Relaxed surfaces of Si3B6C2Be13 (I-43m)

Miller indices refer to the conventional cell with roughly a = 9.2 Å. A slab's termination, or an adsorbate's site, needn't be the most stable one. Unless it was free, the lattice is the bulk crystal's, which may come from another functional.

A (111) slab (48 B, 104 Be, 16 C and 24 Si atoms), relaxed in r2SCAN with the first 96 atoms held:
192
Lattice="13.0082 0 0 6.5041 11.2654 0 0 0 23.1914" pbc="T T F"
Be 1.575 0.909 9.515
Be 11.433 0.909 9.515
Be 6.504 9.447 9.515
Be 6.504 3.755 9.646
Be 13.008 3.755 9.646
Be 9.756 9.388 9.646
Be 16.26 9.388 9.646
Be 4.968 1.049 9.662
Be 8.04 1.049 9.662
Be 3.393 3.778 9.662
Be 9.615 3.778 9.662
Be 4.929 6.438 9.662
Be 8.079 6.438 9.662
Be 11.472 6.623 9.745
Be 14.544 6.623 9.745
Be 13.008 9.284 9.745
B 3.256 1.88 10.291
B 9.752 1.88 10.291
B 13.008 1.859 10.312
C 6.504 1.951 10.284
C 4.941 4.657 10.284
C 8.067 4.657 10.284
B 11.37 4.706 10.318
B 14.646 4.706 10.318
B 6.504 7.506 10.291
B 9.76 7.494 10.318
B 16.256 7.494 10.318
B 8.114 10.336 10.312
B 11.398 10.331 10.318
B 14.618 10.331 10.318
B 17.903 10.336 10.312
C 13.008 7.51 10.387
Be 4.936 2.85 10.926
Be 8.072 2.85 10.926
Be 6.504 5.566 10.926
Be 0 0 11.012
Si 3.252 0 10.974
Be 6.504 0.037 10.961
Si 9.756 0 10.974
Si 1.626 2.816 10.974
Si 11.382 2.816 10.974
Be 3.284 5.614 10.961
Be 9.724 5.614 10.961
Be 13.008 5.699 11.021
Si 4.878 8.449 10.974
Si 8.13 8.449 10.974
Be 11.44 8.416 11.021
Be 14.576 8.416 11.021
Be 6.504 1.936 12.171
Be 4.929 4.665 12.171
Be 8.079 4.665 12.171
Be 3.252 1.878 12.301
Be 9.756 1.878 12.301
Be 11.472 4.805 12.317
Be 14.544 4.805 12.317
Be 6.504 7.51 12.301
Be 9.897 7.533 12.317
Be 13.008 7.51 12.301
Be 16.12 7.533 12.317
Be 11.433 10.194 12.317
Be 14.583 10.194 12.317
Be 13.008 1.774 12.4
Be 8.04 10.378 12.4
Be 17.976 10.378 12.4
B 9.76 5.635 12.947
B 16.256 5.635 12.947
C 13.008 5.706 12.939
C 11.445 8.413 12.939
C 14.571 8.413 12.939
B 13.008 11.261 12.947
C 0 0 13.043
B 4.894 2.826 12.967
B 8.114 2.826 12.967
B 11.398 2.821 12.973
B 14.618 2.821 12.973
B 6.504 5.614 12.967
B 8.142 8.461 12.973
B 17.874 8.461 12.973
B 9.752 11.249 12.973
B 16.264 11.249 12.973
Si 4.878 0.939 13.629
Si 8.13 0.939 13.629
Si 3.252 3.755 13.629
Si 9.756 3.755 13.629
Be 13.008 3.792 13.616
Si 4.878 6.571 13.629
Si 8.13 6.571 13.629
Be 11.44 6.605 13.582
Be 14.576 6.605 13.582
Be 13.008 9.321 13.582
Be 9.788 9.37 13.616
Be 16.229 9.37 13.616
Be 1.568 0.905 13.676
Be 11.44 0.905 13.676
Be 6.504 3.755 13.668
Be 6.504 9.455 13.676
Be 6.504 0.163 7.058
Be 3.393 5.551 7.058
Be 9.615 5.551 7.058
Be 13.008 5.69 7.069
Be 11.431 8.421 7.069
Be 14.585 8.421 7.069
Be 0 0 7.218
Be 3.119 0.103 7.152
Be 9.889 0.103 7.152
Be 1.649 2.65 7.152
Be 11.36 2.65 7.152
Be 4.953 2.86 7.228
Be 8.055 2.86 7.228
Be 6.504 5.546 7.228
Be 5.034 8.513 7.152
Be 7.974 8.513 7.152
B 4.855 0.974 7.625
B 8.153 0.974 7.625
B 3.271 3.718 7.625
B 9.737 3.718 7.625
B 13.008 3.731 7.584
B 4.92 6.574 7.625
B 8.088 6.574 7.625
B 11.384 6.573 7.639
B 14.632 6.573 7.639
B 9.735 9.4 7.584
B 13.008 9.385 7.639
B 16.281 9.4 7.584
C 1.558 0.899 7.668
C 11.45 0.899 7.668
C 6.504 9.467 7.668
C 6.504 3.755 7.769
Be 13.008 1.835 8.24
Si 11.342 4.671 8.243
Si 14.674 4.671 8.243
Si 9.716 7.487 8.243
Si 16.301 7.487 8.243
Be 8.093 10.348 8.24
Be 17.923 10.348 8.24
Si 11.382 10.373 8.243
Si 14.634 10.373 8.243
Be 3.274 1.89 8.288
Be 6.504 1.935 8.31
Be 9.734 1.89 8.288
Be 4.928 4.665 8.31
Be 8.08 4.665 8.31
Be 6.504 7.485 8.288
Be 13.008 7.51 8.291
Be 0 0 14.89
Be 13.008 5.644 14.896
Be 11.392 8.443 14.896
Be 14.624 8.443 14.896
Be 11.443 2.72 14.993
Be 14.574 2.72 14.993
Be 9.769 5.64 14.988
Be 16.247 5.64 14.988
Be 8.077 8.55 14.993
Be 17.939 8.55 14.993
Be 13.008 11.25 14.988
Be 9.642 11.261 14.993
Be 16.374 11.261 14.993
Be 4.922 2.842 15.149
Be 8.086 2.842 15.149
Be 6.504 5.582 15.149
C 1.56 0.901 15.568
C 11.448 0.901 15.568
C 6.504 9.464 15.568
B 4.849 0.957 15.681
B 8.159 0.957 15.681
B 3.253 3.721 15.681
B 9.755 3.721 15.681
B 13.008 3.713 15.73
C 6.504 3.755 15.655
B 4.908 6.587 15.681
B 8.1 6.587 15.681
B 11.373 6.566 15.69
B 14.643 6.566 15.69
B 9.72 9.409 15.73
B 13.008 9.398 15.69
B 16.297 9.409 15.73
Be 13.008 1.729 16.047
Be 3.14 1.813 16.049
Be 9.868 1.813 16.049
Be 13.008 7.51 16.003
Be 6.504 7.64 16.049
Be 8.002 10.401 16.047
Be 18.015 10.401 16.047
Be 6.504 1.963 16.12
Be 4.952 4.651 16.12
Be 8.056 4.651 16.12
Si 11.376 4.662 16.341
Si 14.64 4.662 16.341
Si 9.725 7.521 16.341
Si 16.291 7.521 16.341
Si 11.357 10.348 16.341
Si 14.659 10.348 16.341

A (100) slab (36 B, 78 Be, 12 C and 18 Si atoms), relaxed in r2SCAN:
144
Lattice="9.1982 0 0 0 9.1982 0 0 0 27.5172" pbc="T T F"
Si 4.599 0 6.878
Be 4.599 4.599 6.994
Be 2.77 1.953 7.159
Be 5.02 2.567 7.155
Be 6.597 4.424 7.181
Be 2.601 4.775 7.181
Be 4.178 6.631 7.155
Be 6.428 7.246 7.159
B 1.256 1.243 7.969
C 3.541 3.439 8.016
C 5.657 5.759 8.016
B 7.942 7.955 7.969
B 7.876 3.509 8.054
B 1.322 5.689 8.054
B 5.686 1.159 8.163
B 3.512 8.039 8.163
Si 9.14 2.32 8.945
Si 0.058 6.878 8.945
Be 0 0 8.969
Be 0 4.599 8.999
Si 6.943 0.022 9.079
Si 2.255 9.176 9.079
Be 4.599 0 9.21
Be 2.351 2.39 9.203
Be 4.572 2.367 9.213
Be 6.758 2.392 9.196
Be 2.388 4.605 9.223
Be 4.599 4.599 9.202
Be 6.81 4.593 9.223
Be 2.44 6.806 9.196
Be 4.626 6.832 9.213
Be 6.847 6.809 9.203
B 3.422 1.156 10.347
B 8.067 1.172 10.315
B 1.148 3.448 10.275
C 5.672 3.51 10.32
C 3.526 5.688 10.32
B 8.05 5.75 10.275
B 1.132 8.026 10.315
B 5.776 8.042 10.347
Be 6.885 2.313 11.422
Be 4.613 2.402 11.393
Si 0 4.599 11.404
Be 2.403 4.64 11.389
Be 4.599 4.599 11.424
Be 6.796 4.558 11.389
Be 4.585 6.796 11.393
Be 2.314 6.885 11.422
Be 0 0 11.495
Be 2.178 0.009 11.53
Si 4.599 0 11.466
Be 0.014 2.185 11.51
Be 2.26 2.268 11.482
Be 6.938 6.93 11.482
Be 9.184 7.013 11.51
Be 7.02 9.189 11.53
B 5.766 1.165 12.603
B 3.425 3.44 12.607
B 8.045 3.438 12.586
B 1.154 5.761 12.586
B 5.773 5.758 12.607
B 3.432 8.033 12.603
C 1.113 1.115 12.653
C 8.085 8.083 12.653
Be 2.194 2.196 13.738
Be 7.004 7.002 13.738
Be 0 0 13.759
Be 2.219 0 13.759
Be 4.599 0 13.759
Be 6.979 0 13.759
Be 0 2.219 13.759
Be 7.004 2.196 13.779
Si 4.599 2.298 13.759
Be 0 4.599 13.759
Si 2.281 4.599 13.759
Be 4.599 4.599 13.759
Si 6.917 4.599 13.759
Si 4.599 6.9 13.759
Be 0 6.979 13.759
Be 2.194 7.002 13.779
C 8.085 1.115 14.864
B 3.432 1.165 14.914
B 1.154 3.438 14.931
B 5.773 3.44 14.91
B 3.425 5.758 14.91
B 8.045 5.761 14.931
B 5.766 8.033 14.914
C 1.113 8.083 14.864
Be 0 0 16.022
Be 7.02 0.009 15.988
Be 9.184 2.185 16.007
Be 6.938 2.268 16.036
Be 2.26 6.93 16.036
Be 0.014 7.013 16.007
Be 2.178 9.189 15.988
Si 4.599 0 16.051
Be 2.314 2.313 16.096
Be 4.585 2.402 16.125
Si 0 4.599 16.114
Be 2.403 4.558 16.128
Be 4.599 4.599 16.093
Be 6.796 4.64 16.128
Be 4.613 6.796 16.125
Be 6.885 6.885 16.096
B 1.132 1.172 17.203
B 5.776 1.156 17.17
B 8.05 3.448 17.242
C 3.526 3.51 17.197
C 5.672 5.688 17.197
B 1.148 5.75 17.242
B 3.422 8.042 17.17
B 8.067 8.026 17.203
Be 4.599 0 18.307
Be 2.44 2.392 18.321
Be 4.626 2.367 18.305
Be 6.847 2.39 18.315
Be 2.388 4.593 18.294
Be 4.599 4.599 18.315
Be 6.81 4.605 18.294
Be 2.351 6.809 18.315
Be 4.572 6.832 18.305
Be 6.758 6.806 18.321
Si 2.255 0.022 18.438
Si 6.943 9.176 18.438
Be 0 0 18.548
Be 0 4.599 18.518
Si 0.058 2.32 18.572
Si 9.14 6.878 18.572
B 3.512 1.159 19.354
B 5.686 8.039 19.354
B 7.942 1.243 19.548
C 5.657 3.439 19.501
B 1.322 3.509 19.463
B 7.876 5.689 19.463
C 3.541 5.759 19.501
B 1.256 7.955 19.548
Be 2.601 4.424 20.337
Be 6.597 4.775 20.337
Be 6.428 1.953 20.359
Be 4.178 2.567 20.362
Be 5.02 6.631 20.362
Be 2.77 7.246 20.359
Be 4.599 4.599 20.523
Si 4.599 0 20.639

A (110) slab (24 B, 52 Be, 8 C and 12 Si atoms), relaxed in r2SCAN with the first 48 atoms held:
96
Lattice="7.9658 0 0 -2.6553 7.5103 0 0 0 25.1919" pbc="T T F"
Be 0.016 0.022 9.971
Si 3.983 0 10.112
Be 1.315 1.859 10.08
B 3.301 1.88 10.116
Be 5.311 1.878 10.112
B 0.672 3.739 10.116
Si -1.328 3.755 10.112
Be 0 5.633 10.112
Be 3.97 5.614 10.144
B 5.956 5.635 10.108
B 3.327 7.494 10.108
Be 2.671 3.778 10.253
Si 6.638 0.939 11.738
B 0.672 0.951 11.726
Si -1.328 6.571 11.738
Be 2.671 1.049 11.828
Be 3.936 2.85 11.796
B 5.976 2.826 11.754
Be 0.099 2.868 11.828
Be 1.375 4.661 11.796
C 3.293 4.657 11.801
Be 5.18 4.665 11.789
Be 2.671 6.438 11.789
B 0.672 6.576 11.754
Be 0 0 13.364
Be 3.97 0.037 13.364
Be 1.375 1.944 13.364
Be 5.18 1.936 13.364
C 3.293 1.951 13.364
Be -1.289 3.755 13.364
C 0.741 3.755 13.364
Be 2.655 3.755 13.364
Be 0.099 5.529 13.364
Be 3.936 5.566 13.364
B 5.976 5.614 13.364
B 3.301 7.506 13.364
Be 2.671 1.049 14.9
Be 3.936 2.85 14.932
Be 0.099 2.868 14.9
Be 1.375 4.661 14.932
C 3.293 4.657 14.927
Be 5.18 4.665 14.939
Be 2.671 6.438 14.939
Si 6.638 0.939 14.99
B 0.672 0.951 15.002
B 5.976 2.826 14.974
Si -1.328 6.571 14.99
B 0.672 6.576 14.974
Be 2.55 3.606 6.739
B 3.351 1.806 6.809
B 0.586 3.761 6.809
Be 5.357 1.645 6.877
Be -0.235 5.599 6.877
Be 4.091 5.786 6.949
Be 4.194 0.048 6.951
Be 1.383 1.956 6.951
Be -1.353 3.97 6.951
C 5.924 5.697 7.024
Be 5.22 7.383 7.04
C 3.396 7.485 7.024
C 0.65 0.919 8.4
Be 2.549 0.889 8.382
Be -0.011 2.699 8.382
Si 3.963 2.79 8.399
B 5.971 2.823 8.43
Si 1.31 4.667 8.399
B 3.312 4.683 8.447
Be 5.287 4.782 8.436
B 0.671 6.571 8.43
Be 2.746 6.579 8.436
Be 6.665 0.923 8.454
Be -1.351 6.591 8.454
Be 2.657 3.758 16.524
Be 1.318 1.864 16.637
B 3.314 1.895 16.617
Be 5.279 1.91 16.633
B 0.682 3.756 16.617
Be 0.041 5.614 16.633
Be 3.959 5.599 16.575
Be 0.006 0.008 16.699
Si 3.963 0.025 16.653
Si -1.297 3.745 16.653
B 5.941 5.631 16.658
B 3.329 7.479 16.658
C 0.664 0.939 18.113
Be 6.841 1.039 18.154
Be 5.201 4.643 18.201
Be 2.644 6.451 18.201
Be -1.3 6.796 18.154
Be 2.47 0.953 18.321
Be 0.075 2.646 18.321
B 6.019 2.812 18.295
B 3.29 4.652 18.253
B 0.645 6.612 18.295
Si 3.999 2.778 18.404
Si 1.286 4.696 18.404

A (211) slab (36 B, 78 Be, 12 C and 18 Si atoms), relaxed in r2SCAN with the first 60 atoms held:
144
Lattice="7.9658 0 0 0 13.0082 0 0 0 24.8866" pbc="T T F"
Be 1.375 1.568 10.471
C 3.293 1.563 10.468
Be 5.18 1.575 10.475
Si 1.328 4.878 10.505
B 3.327 4.866 10.516
Si 1.328 8.13 10.505
B 3.327 8.142 10.516
Be 1.375 11.44 10.471
C 3.293 11.445 10.468
Be 5.18 11.433 10.475
Be 5.326 4.968 10.615
Be 5.326 8.04 10.615
Be 0.099 0 11.34
Be 3.936 0 11.377
B 5.976 0 11.424
Be 3.97 3.22 11.425
Be 0 3.252 11.443
B 5.956 3.256 11.446
Be 0 9.756 11.443
Be 3.97 9.788 11.425
B 5.956 9.752 11.446
Be 4.03 6.504 11.51
C 5.949 6.504 11.516
Be 7.835 6.504 11.502
Be 2.671 1.575 12.249
Be 2.671 11.433 12.249
B 0.672 1.61 12.387
Si 6.638 1.626 12.382
B 0.666 4.894 12.392
Be 6.591 4.936 12.416
Be 2.754 4.968 12.434
Be 2.754 8.04 12.434
B 0.666 8.114 12.392
Be 6.591 8.072 12.416
B 0.672 11.398 12.387
Si 6.638 11.382 12.382
B 3.301 0 13.316
Be 5.311 0 13.321
Si 1.328 3.252 13.321
B 3.327 3.256 13.304
Be 5.326 3.393 13.343
Be 1.366 6.504 13.321
C 3.397 6.504 13.321
Be 5.311 6.504 13.321
Be 5.326 9.615 13.343
Si 1.328 9.756 13.321
B 3.327 9.752 13.304
Be 1.315 0 13.357
Be 4.03 4.936 14.226
C 5.949 4.941 14.223
Be 7.835 4.929 14.23
Be 4.03 8.072 14.226
C 5.949 8.067 14.223
Be 7.835 8.079 14.23
Si 3.983 1.626 14.26
B 5.983 1.638 14.271
Si 3.983 11.382 14.26
B 5.983 11.37 14.271
Be 0.016 1.536 14.37
Be 0.016 11.472 14.37
Be 2.773 1.458 7.073
Be 2.773 11.55 7.073
B 3.316 3.075 7.698
Be 5.201 3.055 7.724
B 3.35 6.504 7.65
B 3.316 9.933 7.698
Be 5.201 9.953 7.724
Be 1.496 2.869 7.832
Be 1.6 6.504 7.838
Be 5.27 6.504 7.816
Be 1.496 10.139 7.832
Be 1.472 0 7.916
C 3.331 0 7.86
Be 5.222 0 7.91
Si 3.897 4.793 8.411
Si 3.897 8.216 8.411
B 5.99 1.567 8.635
B 5.94 4.855 8.623
B 5.94 8.153 8.623
B 5.99 11.441 8.635
Be 0.025 1.481 8.655
Be 4.011 1.538 8.676
Be 7.84 4.894 8.652
Be 7.84 8.114 8.652
Be 0.025 11.528 8.655
Be 4.011 11.47 8.676
Si 6.594 3.195 9.506
B 0.654 3.252 9.493
B 0.63 6.504 9.479
Be 6.575 6.504 9.546
B 0.654 9.756 9.493
Si 6.594 9.813 9.506
C 0.732 0 9.61
Be 2.685 0 9.623
Be 6.671 0 9.554
Be 2.731 3.108 9.596
Be 2.784 6.504 9.603
Be 2.731 9.9 9.596
Be 6.527 6.504 15.015
C 0.686 0 15.084
B 0.668 6.504 15.134
Be 2.713 6.504 15.096
Be 2.525 0 15.246
B 0.636 3.291 15.23
Be 6.639 3.299 15.174
B 0.636 9.717 15.23
Be 6.639 9.709 15.174
Be 6.758 0 15.342
Be 2.654 3.261 15.255
Be 2.654 9.748 15.255
Be 5.31 4.889 16.046
Be 5.31 8.12 16.046
Be 1.182 1.436 16.126
B 3.351 4.865 16.095
B 3.351 8.143 16.095
Be 1.182 11.572 16.126
B 3.316 1.61 16.206
Be 5.393 1.582 16.246
B 3.316 11.398 16.206
Be 5.393 11.426 16.246
Si 1.37 4.937 16.307
Si 1.37 8.072 16.307
Be 7.613 6.504 16.693
Be 4.006 6.504 16.779
Be 4.153 0 16.892
C 5.925 0 17.003
Be 0.011 3.03 17.118
B 5.819 6.504 17.081
Be 0.011 9.978 17.118
Si 3.999 3.289 17.236
B 6.027 3.268 17.166
Si 3.999 9.719 17.236
B 6.027 9.74 17.166
Be 6.912 1.299 17.692
Be 6.912 11.709 17.692
Be 2.271 1.975 17.838
Be 2.271 11.033 17.838
C 0.651 1.612 17.869
C 0.651 11.396 17.869
Si 6.686 4.944 18.053
B 0.576 5.668 18.073
B 0.576 7.341 18.073
Si 6.686 8.064 18.053
Be 0.774 0 18.155
